Relaxed structures from a DFT study of H2O adsorbed on bare amorphous Al2O3

They can include metastable forms and reference structures, such as a clean host or a free molecule. Learned potentials proposed many of the starting structures, and made any amorphous part.

A slab (Al36H8O58), relaxed in r2SCAN+rVV10 with the first 52 atoms held:
102
Lattice="10.3634 0 0 -0.0736 10.699 0 0 0 27" pbc="T T F"
H 0.559 4.656 5
H 9.607 0.713 5.199
H 5.632 10.403 5.731
O 0.467 5.129 5.829
O 9.748 10.666 5.761
H 9.216 6.821 6.071
O 5.081 10.394 6.52
H 5.85 3.325 6.611
H 1.074 0.032 6.696
O 8.667 6.339 6.703
O 9.895 2.857 6.856
O 7.309 9.059 6.923
O 7.394 1.112 7.008
O 5.21 2.731 7.013
O 2.407 3.369 7.13
Al 9.449 4.684 7.081
Al 1.776 5.05 7.104
O 2.843 6.349 7.106
Al 8.641 10.293 7.097
O 1.708 0.529 7.281
Al 1.059 2.227 7.485
Al 5.694 1.061 7.626
O 7.882 4.029 7.639
O 9.609 8.793 7.656
Al 8.473 2.212 7.85
Al 5.698 9.097 7.78
Al 8.071 7.673 7.858
O 3.776 9.044 8.201
Al 3.864 3.176 8.336
O 0.419 4.942 8.326
O 9.387 0.712 8.424
Al 3.141 7.388 8.432
O 4.031 1.361 8.509
O 6.329 7.542 8.528
Al 2.936 10.63 8.5
O 5.972 10.427 8.972
Al 6.879 4.149 9.114
O 0.801 2.328 9.245
O 5.134 4.168 9.174
Al 10.305 8.272 9.16
O 1.593 7.613 9.329
O 9.011 7.104 9.36
O 7.605 2.534 9.503
O 2.728 4.054 9.619
Al 0.226 0.58 9.739
O 4.096 6.629 9.674
Al 0.954 4.024 9.782
O 1.936 10.629 9.955
O 7.274 5.504 10.122
Al 5.875 6.843 10.183
O 9.971 9.604 10.252
Al 4.009 4.947 10.604
Al 5.864 10.121 10.677
Al 8.944 6.02 10.76
Al 8.116 1.845 10.996
O 10.13 4.616 10.985
Al 1.886 7.191 11.058
O 9.786 1.356 11.175
O 6.243 8.403 11.169
O 7.277 0.351 11.407
O 0.161 7.333 11.515
O 2.479 5.628 11.625
O 5.225 5.916 11.648
O 4.389 10.566 11.581
O 4.529 3.445 11.714
Al 2.481 10.38 11.695
Al 10.107 8.991 11.891
O 2.603 8.524 11.961
O 2.258 1.441 12.349
O 7.553 2.744 12.447
O 8.533 5.879 12.479
O 0.776 10.237 12.55
Al 0.421 1.288 12.689
O 8.553 8.986 12.726
Al 5.895 3.248 12.839
Al 6.889 8.357 12.836
Al 3.439 2.602 12.863
Al 9.879 4.631 12.882
Al 7.91 10.608 13.001
O -0.013 2.931 13.205
Al 4.877 0.035 13.347
Al 2.391 5.374 13.394
Al 5.124 6.03 13.372
O 4.978 1.803 13.569
O 6.382 9.95 13.603
O 9.099 0.904 13.823
O 0.708 5.614 13.781
Al 2.754 8.355 13.787
O 2.97 3.87 13.892
O 3.544 6.676 13.908
O 6.432 7.083 13.861
Al 8.697 2.628 13.957
O 6.079 4.622 13.953
Al 7.76 5.792 14.12
O 3.572 9.833 14.084
O 8.717 4.305 14.376
Al 0.019 7.009 14.599
O 1.239 8.153 14.584
O 8.786 6.878 15.073
O 7.309 2.382 15.322
H 6.678 1.652 15.366
H 6.797 3.212 15.373

A slab (Al36H8O58), relaxed in r2SCAN+rVV10 with the first 52 atoms held:
102
Lattice="10.3634 0 0 -0.0736 10.699 0 0 0 27" pbc="T T F"
H 0.559 4.656 5
H 9.607 0.713 5.199
H 5.632 10.403 5.731
O 0.467 5.129 5.829
O 9.748 10.666 5.761
H 9.216 6.821 6.071
O 5.081 10.394 6.52
H 5.85 3.325 6.611
H 1.074 0.032 6.696
O 8.667 6.339 6.703
O 9.895 2.857 6.856
O 7.309 9.059 6.923
O 7.394 1.112 7.008
O 5.21 2.731 7.013
O 2.407 3.369 7.13
Al 9.449 4.684 7.081
Al 1.776 5.05 7.104
O 2.843 6.349 7.106
Al 8.641 10.293 7.097
O 1.708 0.529 7.281
Al 1.059 2.227 7.485
Al 5.694 1.061 7.626
O 7.882 4.029 7.639
O 9.609 8.793 7.656
Al 8.473 2.212 7.85
Al 5.698 9.097 7.78
Al 8.071 7.673 7.858
O 3.776 9.044 8.201
Al 3.864 3.176 8.336
O 0.419 4.942 8.326
O 9.387 0.712 8.424
Al 3.141 7.388 8.432
O 4.031 1.361 8.509
O 6.329 7.542 8.528
Al 2.936 10.63 8.5
O 5.972 10.427 8.972
Al 6.879 4.149 9.114
O 0.801 2.328 9.245
O 5.134 4.168 9.174
Al 10.305 8.272 9.16
O 1.593 7.613 9.329
O 9.011 7.104 9.36
O 7.605 2.534 9.503
O 2.728 4.054 9.619
Al 0.226 0.58 9.739
O 4.096 6.629 9.674
Al 0.954 4.024 9.782
O 1.936 10.629 9.955
O 7.274 5.504 10.122
Al 5.875 6.843 10.183
O 9.971 9.604 10.252
Al 4.009 4.947 10.604
Al 8.886 5.927 10.697
Al 5.91 10.152 10.662
Al 8.057 1.711 11.023
O 10.146 4.616 10.977
Al 1.933 7.292 11.097
O 6.309 8.418 11.124
O 9.802 1.373 11.166
O 7.28 0.256 11.402
O 2.495 5.702 11.618
O 5.233 5.959 11.615
O 4.472 10.634 11.579
O 4.608 3.52 11.706
Al 2.628 10.442 11.697
O 0.264 7.571 11.872
O 2.737 8.611 11.899
Al 10.067 9.276 11.963
O 2.405 1.595 12.147
Al 0.671 1.453 12.447
O 7.607 2.773 12.423
O 8.679 5.929 12.452
O 0.872 10.418 12.558
Al 6.987 8.603 12.745
Al 5.967 3.311 12.844
Al 3.547 2.684 12.857
Al 9.925 4.559 12.87
O 8.689 9.118 13.071
O -0.018 2.831 13.227
Al 5.203 6.191 13.314
Al 5.001 0.134 13.354
Al 2.457 5.447 13.402
O 5.043 1.897 13.562
O 0.743 5.567 13.675
O 6.588 7.199 13.706
Al 2.805 8.466 13.737
Al 0.02 7.171 13.776
O 6.386 9.937 13.784
Al 8.695 2.614 13.915
O 2.994 3.921 13.872
O 6.148 4.763 13.859
O 3.618 6.779 13.881
O 3.532 10.018 13.949
Al 7.745 5.771 14
O 8.708 4.293 14.323
O 1.244 8.179 14.377
Al 8.03 10.199 14.473
O 8.588 1.104 14.621
O 8.967 6.882 14.851
H 8.672 7.695 15.354
O 8.263 9.177 15.85
H 8.73 9.492 16.625
